Relaxed surfaces of NaRuGeO5 (C2/c)

Miller indices refer to the conventional cell with roughly a = 6.7 Å, b = 8.8 Å, c = 7.2 Å, beta = 115.5°. A slab's termination, or an adsorbate's site, needn't be the most stable one. Unless it was free, the lattice is the bulk crystal's, which may come from another functional.

A (100) slab (8 Ge, 8 Na, 40 O and 8 Ru atoms, net moment 2 μB), relaxed in r2SCAN with the first 28 atoms held:
64
Lattice="7.1676 0 0 0 8.836 0 0 0 27.5571" pbc="T T F"
O 1.702 1.786 11.6
O 5.286 7.05 11.6
Ru 2.191 0 12.27
Ru 5.775 0 12.27
O 3.983 0.564 12.27
Ge 0.399 2.748 12.27
Na 3.983 2.926 12.27
Na 0.399 5.91 12.27
Ge 3.983 6.088 12.27
O 0.399 8.272 12.27
O 6.263 1.786 12.941
O 2.679 7.05 12.941
O 1.115 3.84 13.443
O 4.699 4.996 13.443
O 1.874 0.578 14.114
O 5.457 8.258 14.114
O 3.893 2.632 14.617
O 0.309 6.204 14.617
Na 6.173 1.492 15.287
Ge 2.59 1.67 15.287
O 6.173 3.854 15.287
Ru 0.798 4.418 15.287
Ru 4.382 4.418 15.287
O 2.59 4.982 15.287
Ge 6.173 7.166 15.287
Na 2.59 7.344 15.287
O 1.286 2.632 15.957
O 4.87 6.204 15.957
O 4.197 4.068 6.482
O 0.599 4.882 6.757
Ru 4.114 4.361 8.093
Ru 0.529 4.46 8.369
O 3.613 6.215 8.43
O 0.204 2.548 8.539
O 2.376 3.821 8.634
O 5.793 5.045 8.646
O 4.498 2.771 9.141
Na 2.352 1.574 9.362
Na 5.869 7.244 9.376
O 0.821 5.986 9.51
Ge 6.103 2.314 9.736
Ge 2.506 6.466 9.785
O 6.009 0.679 10.313
O 2.488 8.125 10.313
O 6.694 3.545 10.937
O 3.17 5.249 10.948
O 3.402 0.831 16.609
O 7.046 7.963 16.62
O 4.084 3.706 17.244
O 0.563 5.097 17.244
Ge 4.066 2.048 17.772
Ge 0.469 6.732 17.821
O 5.751 1.568 18.047
Na 0.704 2.826 18.181
Na 4.22 5.992 18.195
O 2.074 7.189 18.416
O 0.779 0.627 18.911
O 4.196 8.239 18.924
O 6.369 6.966 19.018
O 2.959 1.797 19.128
Ru 6.044 0.042 19.188
Ru 2.459 8.779 19.465
O 5.973 0.464 20.8
O 2.376 8.486 21.076

A (110) slab (12 Ge, 12 Na, 60 O and 12 Ru atoms), relaxed in r2SCAN:
96
Lattice="7.1676 0 0 2.786 10.6992 0 0 0 28.4817" pbc="T T F"
O 5.247 2.249 7.425
O 6.641 7.599 7.425
O 1.028 0.534 7.581
Na 4.827 4.534 7.588
O 2.422 5.884 7.581
Na 6.22 9.883 7.588
O 1.901 3.149 8.026
O 3.294 8.498 8.026
Ge 1.424 4.756 8.458
Ge 2.816 10.105 8.458
O 6.924 5.098 8.667
O 8.317 10.448 8.667
O 3.294 1.117 8.877
O 4.687 6.467 8.877
Ru 1.523 1.64 9.127
Ru 5.084 1.699 9.094
Ru 2.917 6.99 9.127
Ru 6.477 7.048 9.094
O 6.886 2.086 9.523
O 8.28 7.435 9.523
O 4.552 3.519 9.698
O 5.945 8.869 9.698
O 2.306 5.14 10.076
O 3.698 10.489 10.076
O 1.977 2.539 10.818
Ge 3.233 3.752 10.812
O 3.37 7.889 10.818
Ge 4.626 9.101 10.812
Na 6.57 4.107 10.902
Na 7.963 9.457 10.902
O 4.755 1.096 11.074
O 6.149 6.445 11.074
O 3.784 4.302 12.363
O 5.177 9.652 12.363
Ge 5.408 1.365 12.643
Ge 6.801 6.714 12.643
Na 1.729 1.2 12.688
O 6.693 2.572 12.661
Na 3.122 6.549 12.688
O 8.086 7.922 12.661
O 7.552 5.183 13.094
O 8.945 10.532 13.094
O 4.081 1.835 13.718
O 5.474 7.184 13.718
O 1.793 3.145 13.986
O 3.186 8.494 13.986
Ru 3.584 3.649 14.241
Ru 7.168 3.649 14.241
Ru 4.977 8.998 14.241
Ru 8.561 8.998 14.241
O 5.375 4.153 14.495
O 6.768 9.502 14.495
O 1.694 0.113 14.764
O 3.087 5.463 14.764
O 6.783 2.115 15.388
O 8.176 7.464 15.388
Ge 0.367 0.583 15.839
Na 4.045 0.748 15.794
O 7.642 4.725 15.821
Ge 1.76 5.932 15.839
Na 5.439 6.097 15.794
O 9.035 10.075 15.821
O 3.383 2.995 16.119
O 4.776 8.345 16.119
O 1.019 0.852 17.408
O 2.412 6.201 17.408
Na 7.766 3.19 17.58
Na 9.159 8.54 17.58
Ge 3.934 3.546 17.67
O 5.19 4.758 17.663
Ge 5.327 8.895 17.67
O 6.583 10.108 17.663
O 4.862 2.158 18.406
O 6.255 7.507 18.406
O 2.616 3.778 18.784
O 4.009 9.128 18.784
O 7.449 5.212 18.959
O 8.842 10.562 18.959
Ru 0.69 0.249 19.388
Ru 4.251 0.307 19.355
Ru 2.083 5.599 19.388
Ru 5.644 5.657 19.355
O 2.481 0.831 19.605
O 3.874 6.18 19.605
O 7.411 2.199 19.815
O 8.805 7.549 19.815
Ge 5.744 2.541 20.024
Ge 7.137 7.891 20.024
O 5.266 4.149 20.456
O 6.66 9.499 20.456
O 4.746 1.414 20.901
Na 2.34 2.764 20.893
O 6.139 6.763 20.901
Na 3.733 8.113 20.893
O 1.92 5.048 21.057
O 3.313 10.398 21.056

A (001) slab (8 Ge, 8 Na, 40 O and 8 Ru atoms), relaxed in r2SCAN with the first 26 atoms held:
64
Lattice="6.6453 0 0 0 8.836 0 0 0 27.595" pbc="T T F"
O 0.304 3.84 11.634
O 3.627 8.258 11.634
O 2.224 1.786 11.873
O 5.546 6.204 11.873
Na 4.392 1.492 12.775
Ge 1.069 2.748 12.775
O 4.392 3.854 12.775
Na 1.069 5.91 12.775
Ge 4.392 7.166 12.775
O 1.069 8.272 12.775
O 6.559 1.786 13.678
O 3.237 6.204 13.678
O 1.833 3.84 13.917
O 5.156 8.258 13.917
Ru 0.318 0 14.402
Ru 3.64 4.418 14.402
O 2.125 0.578 14.887
O 5.447 4.996 14.887
O 4.044 2.632 15.127
O 0.721 7.05 15.127
O 6.212 0.564 16.029
Ge 2.889 1.67 16.029
Na 6.212 2.926 16.029
O 2.889 4.982 16.029
Ge 6.212 6.088 16.029
Na 2.889 7.344 16.029
O 2.847 0.2 6.471
O 6.169 4.618 6.471
Ru 3.394 0.06 8.022
Ru 0.072 4.478 8.022
O 5.226 0.455 8.468
O 1.903 4.873 8.468
O 0.481 2.695 8.649
O 3.804 7.113 8.649
O 2.41 0.661 9.419
O 5.733 5.079 9.419
Ge 5.943 1.697 9.512
Ge 2.62 6.115 9.512
Na 2.472 3.004 9.864
Na 5.795 7.422 9.863
O 4.724 2.667 10.31
O 1.402 7.085 10.31
O 0.009 0.653 10.722
O 3.331 5.071 10.722
Ru 5.13 4.416 11.187
Ru 1.807 8.834 11.187
O 1.698 2.698 16.741
O 5.02 7.116 16.74
O 3.722 0.91 17.401
O 0.399 5.328 17.402
Ru 2.248 4.379 17.718
Ru 5.57 8.796 17.717
O 4.102 3.768 18.12
O 0.779 8.187 18.12
O 5.925 1.699 18.537
O 2.604 6.118 18.536
Ge 4.227 2.168 18.827
Ge 0.905 6.587 18.828
O 1.62 3.659 19.118
O 4.942 8.075 19.117
Na 1.269 1.302 19.596
Na 4.593 5.716 19.595
O 3.381 1.722 20.188
O 0.058 6.14 20.188

A (10-1) slab (8 Ge, 8 Na, 40 O and 8 Ru atoms, net moment 4 μB), relaxed in r2SCAN with the first 26 atoms held:
64
Lattice="7.4563 0 0 0 8.836 0 0 0 26.422" pbc="T T F"
O 6.656 4.996 11.651
O 2.928 8.258 11.651
O 0.569 0.564 11.761
Na 4.297 1.492 11.761
Na 0.569 2.926 11.761
O 4.297 3.854 11.761
Ge 0.569 6.088 11.761
Ge 4.297 7.166 11.761
O 1.939 4.996 11.871
O 5.667 8.258 11.871
Ru 6.972 0 13.211
O 6.143 1.786 13.212
O 2.415 2.632 13.212
Ru 3.244 4.418 13.211
O 4.074 6.204 13.209
O 0.346 7.05 13.209
O 0.822 0.578 14.551
O 4.55 3.84 14.551
Ge 2.191 1.67 14.661
Ge 5.919 2.748 14.661
O 2.191 4.982 14.661
Na 5.919 5.91 14.661
Na 2.191 7.344 14.661
O 5.919 8.272 14.661
O 3.561 0.578 14.771
O 7.289 3.84 14.771
O 4.915 7.918 6.983
O 3.03 1.717 7.384
O 5.621 1.692 7.68
Ru 4.243 0.36 7.825
O 0.865 3.151 8.39
Ge 6.966 2.044 8.786
Ge 2.56 2.737 8.77
O 6.28 5.01 8.849
O 2.932 8.415 8.89
O 0.252 0.472 9.039
O 3.669 4.043 9.004
Na 2.637 6.045 9.022
Na 6.437 7.279 9.017
O 6.139 2.644 10.222
Ru 5.34 4.447 10.235
O 2.442 1.806 10.277
O 4.538 6.285 10.277
O 0.884 7.026 10.285
Ru 1.651 0.032 10.351
O 5.679 1.867 16.145
O 1.877 2.608 16.137
Ru 1.11 4.45 16.071
O 0.319 6.224 16.145
Ru 4.877 0.029 16.187
O 4.077 7.062 16.2
Na 0.123 1.627 17.4
Na 3.78 2.861 17.405
O 2.508 4.89 17.383
O 6.548 8.461 17.418
O 7.285 3.997 17.532
O 3.937 0.592 17.573
Ge 3.25 6.462 17.636
Ge 0.201 7.155 17.652
O 1.895 7.569 18.032
Ru 5.973 4.778 18.597
O 4.595 6.11 18.742
O 7.187 6.135 19.038
O 5.302 3.5 19.439
